Relaxed structures from a DFT study of interstitial Si at the 30° Shockley partial in Si (Fd-3m)

They can include metastable forms and reference structures, such as a clean host or a free molecule. Learned potentials proposed many of the starting structures, and made any amorphous part.

The defect in the dipole's cell (Si577), relaxed in r2SCAN:
577
Lattice="20.5541 -18.8822 0.9265 19.5229 18.8822 -0.7957 0 0 15.3992" pbc="T T T"
Si 11.992 9.024 -0.318
Si 27.568 9.822 -0.266
Si 16.5 5.886 -0.153
Si 25.385 6.669 -0.181
Si 25.363 9.018 -0.187
Si 14.233 9.803 -0.203
Si 14.258 12.169 -0.179
Si 21.022 2.741 -0.051
Si 16.551 3.531 -0.087
Si 23.231 3.53 -0.077
Si 23.175 5.882 -0.129
Si 18.726 6.667 -0.126
Si 18.706 9.024 -0.14
Si 20.93 9.807 -0.137
Si 20.938 12.164 -0.106
Si 23.157 12.949 -0.132
Si 16.496 12.955 -0.119
Si 23.191 15.305 -0.065
Si 16.549 15.317 -0.049
Si 18.793 16.11 -0.02
Si 12.377 -0.412 0.142
Si 18.915 -0.397 0.079
Si 14.55 0.388 0.068
Si 21.12 0.387 0.056
Si 25.762 -2.742 0.247
Si 12.421 -2.779 0.268
Si 28.09 -6.66 0.402
Si 10.287 -6.035 0.438
Si 10.282 -3.727 0.439
Si 30.329 -3.451 0.441
Si 30.328 -5.841 0.509
Si 8.048 -6.728 0.556
Si 5.875 -2.773 0.672
Si 32.6 -2.74 0.828
Si 5.949 -0.392 0.851
Si 3.785 0.411 0.943
Si 39.53 -0.402 1.063
Si 37.334 0.411 1.108
Si 4.065 2.765 1.166
Si 6.333 3.53 1.246
Si 32.802 -0.427 1.338
Si 6.377 5.895 1.321
Si 33.12 3.637 1.466
Si 33.13 5.97 1.494
Si 8.627 6.647 1.519
Si 30.926 2.844 1.631
Si 28.703 6.714 1.605
Si 28.689 9.053 1.631
Si 10.877 9.835 1.581
Si 9.182 -0.625 1.72
Si 10.95 2.693 1.682
Si 13.137 5.877 1.681
Si 26.507 5.892 1.732
Si 15.358 9.026 1.736
Si 24.254 9.799 1.747
Si 24.352 2.745 1.848
Si 13.174 3.514 1.762
Si 26.552 3.538 1.783
Si 19.843 5.881 1.807
Si 15.368 6.665 1.757
Si 22.06 6.664 1.796
Si 22.038 9.017 1.785
Si 17.588 9.81 1.78
Si 24.253 12.148 1.775
Si 17.604 12.171 1.809
Si 19.834 12.955 1.827
Si 28.845 -0.387 1.925
Si 24.483 0.391 1.93
Si 17.681 2.743 1.86
Si 19.898 3.527 1.863
Si 19.882 15.313 1.898
Si 22.108 16.108 1.883
Si 15.596 -0.4 2.041
Si 22.276 -0.398 1.971
Si 11.244 0.367 2.039
Si 17.801 0.391 2.001
Si 17.98 -16.102 2.107
Si 20.204 -15.314 2.089
Si 20.179 -3.532 2.112
Si 15.724 -2.753 2.128
Si 22.397 -2.75 2.115
Si 20.245 -12.954 2.156
Si 22.474 -12.174 2.172
Si 15.826 -12.144 2.211
Si 15.824 -9.798 2.235
Si 22.49 -9.814 2.199
Si 18.041 -9.018 2.196
Si 24.722 -9.037 2.245
Si 18.017 -6.667 2.182
Si 24.711 -6.675 2.222
Si 13.569 -5.905 2.245
Si 20.235 -5.885 2.17
Si 13.526 -3.552 2.194
Si 26.905 -3.526 2.213
Si 26.942 -5.889 2.299
Si 9.168 -2.885 2.33
Si 29.13 -2.71 2.295
Si 30.895 0.595 2.337
Si 29.201 -9.853 2.402
Si 11.387 -9.065 2.352
Si 11.374 -6.727 2.374
Si 31.453 -6.666 2.466
Si 6.941 -5.956 2.499
Si 6.958 -3.618 2.547
Si 33.704 -5.918 2.667
Si 33.751 -3.556 2.736
Si 7.252 0.365 2.701
Si 36.012 -2.773 2.816
Si 2.709 -0.405 2.857
Si 0.517 0.403 2.909
Si 36.288 -0.416 3.037
Si 34.134 0.409 3.161
Si 7.477 2.705 3.154
Si 34.207 2.783 3.332
Si 32.027 6.728 3.437
Si 9.748 3.432 3.538
Si 29.806 3.703 3.529
Si 9.753 5.823 3.478
Si 29.792 6.016 3.537
Si 11.994 9.025 3.533
Si 11.989 6.645 3.579
Si 27.581 9.813 3.581
Si 14.319 2.734 3.728
Si 27.662 2.765 3.707
Si 16.496 5.881 3.698
Si 23.183 5.883 3.718
Si 18.721 6.666 3.724
Si 25.394 6.673 3.664
Si 18.706 9.024 3.708
Si 25.368 9.024 3.661
Si 14.233 9.806 3.651
Si 20.93 9.808 3.713
Si 14.255 12.173 3.677
Si 20.943 12.166 3.741
Si 16.494 12.954 3.739
Si 23.165 12.952 3.715
Si 27.704 0.396 3.823
Si 21.027 2.743 3.797
Si 16.545 3.524 3.765
Si 23.235 3.529 3.77
Si 16.549 15.314 3.816
Si 23.211 15.31 3.78
Si 18.788 16.108 3.841
Si 18.955 -0.394 3.916
Si 25.528 -0.398 3.903
Si 14.438 0.385 3.948
Si 21.159 0.39 3.892
Si 21.284 -16.112 4.004
Si 23.524 -15.32 4.027
Si 19.056 -2.747 4.026
Si 12.225 -0.429 4.048
Si 16.892 -15.302 4.053
Si 23.579 -12.96 4.099
Si 16.921 -12.947 4.117
Si 19.141 -12.165 4.089
Si 19.148 -9.809 4.118
Si 21.372 -9.029 4.12
Si 21.351 -6.673 4.104
Si 16.903 -5.888 4.108
Si 23.577 -5.895 4.131
Si 16.848 -3.537 4.053
Si 23.525 -3.539 4.062
Si 12.414 -2.775 4.125
Si 25.746 -2.746 4.1
Si 25.82 -12.186 4.163
Si 25.845 -9.818 4.184
Si 14.714 -9.023 4.17
Si 14.692 -6.675 4.16
Si 12.508 -9.825 4.252
Si 28.085 -9.039 4.299
Si 28.093 -6.66 4.251
Si 10.244 -5.915 4.295
Si 30.333 -5.843 4.35
Si 10.223 -3.554 4.302
Si 30.346 -3.453 4.283
Si 8.044 -6.724 4.407
Si 5.915 -2.793 4.515
Si 32.63 -2.733 4.65
Si 6.124 -0.43 4.639
Si 3.914 0.392 4.748
Si 30.93 0.619 4.774
Si 32.985 -0.403 5.047
Si 39.495 -0.406 4.958
Si 37.306 0.4 5.019
Si 4.085 2.755 5.008
Si 6.347 3.519 5.08
Si 6.386 5.888 5.162
Si 33.136 3.62 5.277
Si 33.142 5.957 5.335
Si 30.933 2.879 5.383
Si 8.631 6.645 5.364
Si 10.875 9.839 5.429
Si 10.922 2.679 5.546
Si 13.128 5.865 5.533
Si 28.695 6.726 5.495
Si 28.686 9.062 5.5
Si 13.159 3.498 5.616
Si 26.545 3.546 5.63
Si 26.5 5.899 5.588
Si 15.363 6.654 5.607
Si 22.063 6.664 5.642
Si 15.358 9.016 5.583
Si 22.037 9.017 5.633
Si 17.589 9.804 5.631
Si 24.253 9.798 5.596
Si 24.248 12.146 5.628
Si 28.972 -0.362 5.694
Si 17.686 2.745 5.707
Si 24.346 2.747 5.704
Si 19.902 3.529 5.712
Si 19.846 5.883 5.654
Si 17.61 12.164 5.658
Si 19.839 12.952 5.676
Si 19.892 15.31 5.746
Si 22.12 16.108 5.726
Si 15.631 -0.4 5.846
Si 22.243 -0.4 5.848
Si 17.827 0.393 5.821
Si 24.438 0.393 5.82
Si 20.186 -15.315 5.941
Si 17.959 -16.112 5.961
Si 20.238 -12.957 6.008
Si 22.467 -12.171 6.024
Si 22.488 -9.812 6.049
Si 18.04 -9.021 6.047
Si 18.014 -6.669 6.036
Si 20.23 -5.888 6.023
Si 13.533 -3.554 6.043
Si 20.174 -3.535 5.964
Si 15.73 -2.753 5.971
Si 22.39 -2.753 5.967
Si 11.087 0.347 5.989
Si 15.828 -12.149 6.057
Si 15.824 -9.801 6.085
Si 24.721 -9.033 6.096
Si 24.714 -6.669 6.071
Si 13.575 -5.906 6.089
Si 26.949 -5.879 6.145
Si 26.916 -3.512 6.059
Si 29.152 -2.693 6.13
Si 11.387 -9.064 6.18
Si 11.378 -6.728 6.177
Si 29.202 -9.854 6.251
Si 31.445 -6.66 6.316
Si 9.141 -2.874 6.308
Si 6.935 -5.96 6.356
Si 6.941 -3.623 6.426
Si 33.691 -5.902 6.518
Si 33.731 -3.532 6.594
Si 35.994 -2.767 6.675
Si 2.769 -0.405 6.663
Si 0.574 0.4 6.731
Si 7.087 0.393 6.653
Si 36.169 -0.404 6.931
Si 9.138 -0.622 6.962
Si 7.449 2.722 7.024
Si 33.971 0.415 7.054
Si 34.166 2.78 7.182
Si 9.745 5.827 7.331
Si 32.03 6.718 7.282
Si 9.733 3.44 7.393
Si 29.84 3.575 7.37
Si 29.823 5.927 7.382
Si 11.984 6.645 7.428
Si 11.992 9.024 7.379
Si 27.569 9.821 7.436
Si 16.501 5.885 7.547
Si 25.384 6.673 7.518
Si 25.363 9.021 7.512
Si 14.234 9.801 7.493
Si 14.259 12.166 7.513
Si 27.823 0.42 7.617
Si 14.332 2.735 7.574
Si 21.022 2.742 7.649
Si 27.659 2.769 7.551
Si 16.552 3.53 7.613
Si 23.231 3.531 7.624
Si 23.175 5.884 7.57
Si 18.726 6.667 7.574
Si 18.707 9.024 7.559
Si 20.931 9.806 7.563
Si 20.938 12.163 7.594
Si 23.158 12.949 7.568
Si 16.498 12.951 7.584
Si 23.192 15.305 7.636
Si 25.617 -0.395 7.722
Si 16.554 15.312 7.659
Si 18.796 16.107 7.686
Si 21.29 -16.114 7.845
Si 12.378 -0.411 7.841
Si 18.912 -0.397 7.778
Si 14.55 0.388 7.767
Si 21.115 0.388 7.753
Si 16.865 -15.315 7.906
Si 23.53 -15.323 7.866
Si 23.581 -12.964 7.942
Si 19.133 -12.171 7.941
Si 16.84 -3.536 7.905
Si 23.528 -3.535 7.909
Si 19.048 -2.749 7.878
Si 25.753 -2.745 7.945
Si 16.911 -12.957 7.969
Si 25.824 -12.194 8.007
Si 19.146 -9.814 7.968
Si 25.844 -9.824 8.031
Si 14.708 -9.03 8.02
Si 21.37 -9.031 7.971
Si 14.682 -6.68 8.012
Si 21.353 -6.673 7.953
Si 16.893 -5.889 7.959
Si 23.579 -5.893 7.979
Si 12.42 -2.778 7.968
Si 12.495 -9.817 8.101
Si 28.083 -9.042 8.148
Si 28.086 -6.661 8.101
Si 10.287 -6.034 8.139
Si 10.282 -3.726 8.139
Si 30.324 -3.448 8.139
Si 30.322 -5.84 8.203
Si 8.048 -6.729 8.256
Si 5.876 -2.773 8.372
Si 32.596 -2.728 8.521
Si 5.949 -0.393 8.551
Si 3.785 0.409 8.644
Si 39.537 -0.407 8.78
Si 37.341 0.398 8.835
Si 4.066 2.764 8.865
Si 6.333 3.529 8.944
Si 32.846 -0.392 8.987
Si 6.377 5.893 9.02
Si 33.122 3.604 9.149
Si 33.138 5.945 9.188
Si 8.626 6.645 9.218
Si 30.9 2.91 9.332
Si 28.704 6.715 9.317
Si 28.689 9.053 9.335
Si 10.874 9.833 9.276
Si 9.183 -0.624 9.418
Si 10.95 2.693 9.381
Si 13.136 5.877 9.379
Si 26.506 5.901 9.431
Si 15.357 9.026 9.434
Si 24.254 9.799 9.448
Si 24.357 2.748 9.55
Si 13.174 3.514 9.461
Si 26.557 3.551 9.485
Si 19.844 5.881 9.507
Si 15.368 6.665 9.456
Si 22.061 6.664 9.496
Si 22.038 9.017 9.485
Si 17.589 9.808 9.481
Si 24.253 12.148 9.474
Si 17.605 12.168 9.511
Si 19.835 12.953 9.528
Si 28.807 -0.382 9.616
Si 24.466 0.393 9.63
Si 17.681 2.743 9.561
Si 19.899 3.527 9.564
Si 19.884 15.311 9.602
Si 22.11 16.106 9.585
Si 15.596 -0.4 9.741
Si 22.264 -0.399 9.67
Si 11.244 0.367 9.738
Si 17.802 0.391 9.701
Si 17.965 -16.114 9.802
Si 20.191 -15.318 9.784
Si 20.177 -3.534 9.811
Si 15.724 -2.753 9.828
Si 22.394 -2.751 9.814
Si 30.879 0.628 9.795
Si 20.239 -12.961 9.855
Si 15.823 -12.154 9.909
Si 22.469 -12.178 9.87
Si 15.823 -9.805 9.933
Si 22.486 -9.818 9.898
Si 18.038 -9.023 9.895
Si 24.718 -9.04 9.944
Si 18.015 -6.671 9.881
Si 24.706 -6.678 9.92
Si 13.569 -5.904 9.945
Si 20.233 -5.888 9.87
Si 13.526 -3.552 9.894
Si 26.895 -3.527 9.911
Si 26.937 -5.892 9.997
Si 9.168 -2.883 10.03
Si 29.119 -2.707 9.991
Si 29.199 -9.856 10.101
Si 11.388 -9.065 10.054
Si 11.375 -6.727 10.075
Si 31.446 -6.669 10.162
Si 6.941 -5.956 10.2
Si 6.959 -3.618 10.247
Si 33.699 -5.925 10.355
Si 33.74 -3.565 10.421
Si 7.253 0.365 10.4
Si 36.002 -2.776 10.519
Si 2.715 -0.407 10.562
Si 0.525 0.401 10.616
Si 36.252 -0.417 10.757
Si 34.079 0.384 10.901
Si 7.477 2.705 10.853
Si 34.196 2.765 11.04
Si 32.03 6.713 11.132
Si 9.748 3.432 11.237
Si 9.752 5.823 11.178
Si 29.796 6.004 11.248
Si 11.992 9.026 11.231
Si 29.83 3.689 11.278
Si 11.988 6.646 11.277
Si 14.231 9.808 11.348
Si 27.581 9.813 11.284
Si 14.318 2.735 11.428
Si 27.668 2.777 11.406
Si 16.495 5.882 11.398
Si 23.183 5.884 11.418
Si 18.721 6.665 11.424
Si 25.394 6.675 11.367
Si 18.706 9.022 11.408
Si 25.369 9.025 11.362
Si 20.93 9.807 11.413
Si 14.251 12.176 11.373
Si 20.944 12.165 11.442
Si 16.492 12.952 11.439
Si 23.166 12.95 11.416
Si 27.677 0.416 11.513
Si 21.029 2.743 11.497
Si 16.545 3.524 11.465
Si 23.237 3.53 11.471
Si 16.543 15.313 11.515
Si 23.213 15.308 11.48
Si 18.783 16.108 11.539
Si 18.955 -0.395 11.618
Si 25.514 -0.399 11.598
Si 14.438 0.385 11.649
Si 21.159 0.39 11.595
Si 21.281 -16.113 11.699
Si 16.883 -15.314 11.75
Si 23.521 -15.322 11.723
Si 19.056 -2.748 11.726
Si 12.225 -0.429 11.748
Si 16.915 -12.956 11.817
Si 23.576 -12.963 11.797
Si 19.136 -12.17 11.789
Si 19.145 -9.813 11.817
Si 21.369 -9.032 11.82
Si 21.35 -6.675 11.804
Si 16.902 -5.89 11.807
Si 23.576 -5.896 11.831
Si 16.848 -3.538 11.753
Si 23.524 -3.54 11.762
Si 12.414 -2.774 11.825
Si 25.743 -2.745 11.801
Si 25.817 -12.191 11.862
Si 12.51 -9.836 11.949
Si 25.839 -9.825 11.883
Si 14.713 -9.026 11.867
Si 14.692 -6.678 11.858
Si 28.079 -6.676 11.949
Si 28.077 -9.051 11.998
Si 10.244 -5.914 11.995
Si 10.224 -3.553 12.002
Si 30.307 -3.494 11.978
Si 8.044 -6.724 12.107
Si 30.314 -5.872 12.051
Si 5.916 -2.793 12.215
Si 30.847 0.544 12.196
Si 32.577 -2.815 12.327
Si 6.129 -0.431 12.339
Si 3.921 0.391 12.448
Si 39.49 -0.405 12.66
Si 37.3 0.41 12.718
Si 4.084 2.755 12.705
Si 32.859 -0.523 12.753
Si 6.346 3.518 12.779
Si 6.385 5.886 12.862
Si 33.151 3.595 13
Si 33.134 5.939 13.034
Si 30.974 2.75 13.123
Si 8.63 6.643 13.064
Si 10.873 9.833 13.13
Si 10.922 2.679 13.246
Si 13.127 5.866 13.233
Si 28.699 6.722 13.199
Si 28.688 9.058 13.201
Si 28.983 -0.378 13.349
Si 13.158 3.499 13.315
Si 26.549 3.547 13.331
Si 26.503 5.899 13.288
Si 15.361 6.657 13.307
Si 22.063 6.664 13.343
Si 15.356 9.02 13.283
Si 22.037 9.016 13.333
Si 17.588 9.804 13.33
Si 24.253 9.797 13.298
Si 24.249 12.145 13.329
Si 17.686 2.745 13.407
Si 24.35 2.747 13.404
Si 19.902 3.528 13.411
Si 19.846 5.882 13.355
Si 17.609 12.164 13.357
Si 19.838 12.953 13.374
Si 19.891 15.311 13.443
Si 22.119 16.108 13.424
Si 15.631 -0.4 13.546
Si 17.827 0.393 13.523
Si 24.446 0.393 13.525
Si 20.192 -15.312 13.637
Si 22.249 -0.4 13.551
Si 17.965 -16.101 13.66
Si 20.24 -12.952 13.707
Si 22.47 -12.169 13.722
Si 22.489 -9.809 13.749
Si 18.039 -9.022 13.746
Si 18.013 -6.67 13.734
Si 20.231 -5.888 13.722
Si 13.533 -3.555 13.742
Si 20.176 -3.534 13.664
Si 15.73 -2.754 13.67
Si 22.392 -2.752 13.668
Si 11.087 0.348 13.689
Si 15.823 -12.154 13.756
Si 15.821 -9.805 13.782
Si 24.723 -9.031 13.796
Si 24.716 -6.668 13.771
Si 13.575 -5.907 13.787
Si 26.951 -5.878 13.845
Si 26.92 -3.509 13.759
Si 29.161 -2.701 13.835
Si 11.388 -9.067 13.876
Si 11.378 -6.731 13.874
Si 29.199 -9.858 13.951
Si 31.441 -6.669 14.019
Si 9.142 -2.874 14.008
Si 6.935 -5.96 14.055
Si 6.941 -3.623 14.126
Si 33.688 -5.915 14.221
Si 33.712 -3.548 14.288
Si 35.971 -2.772 14.365
Si 2.773 -0.405 14.36
Si 0.58 0.402 14.425
Si 7.089 0.394 14.353
Si 36.131 -0.406 14.605
Si 31.623 0.434 14.641
Si 9.139 -0.622 14.664
Si 7.448 2.723 14.723
Si 33.993 0.603 14.836
Si 34.256 2.905 14.935
Si 9.745 5.828 15.032
Si 32.025 6.717 14.977
Si 9.732 3.44 15.094
Si 29.85 3.539 15.074
Si 29.826 5.903 15.078
Si 11.985 6.645 15.129
Si 27.663 2.762 15.249
Si 27.863 0.415 15.307
Si 14.331 2.735 15.274
Si 25.645 -0.393 15.421
Si 21.292 -16.112 15.543
Si 23.532 -15.322 15.564
Si 16.938 -15.24 15.612
Si 23.583 -12.962 15.642
Si 19.158 -12.138 15.641
Si 16.84 -3.536 15.604
Si 23.536 -3.529 15.61
Si 19.049 -2.75 15.577
Si 16.943 -12.902 15.669
Si 25.825 -12.192 15.707
Si 19.161 -9.79 15.668
Si 25.846 -9.823 15.731
Si 14.707 -9.031 15.718
Si 21.382 -9.016 15.671
Si 14.682 -6.682 15.711
Si 21.361 -6.662 15.653
Si 16.893 -5.89 15.658
Si 23.586 -5.885 15.679
Si 12.493 -9.819 15.797
Si 28.085 -9.041 15.848
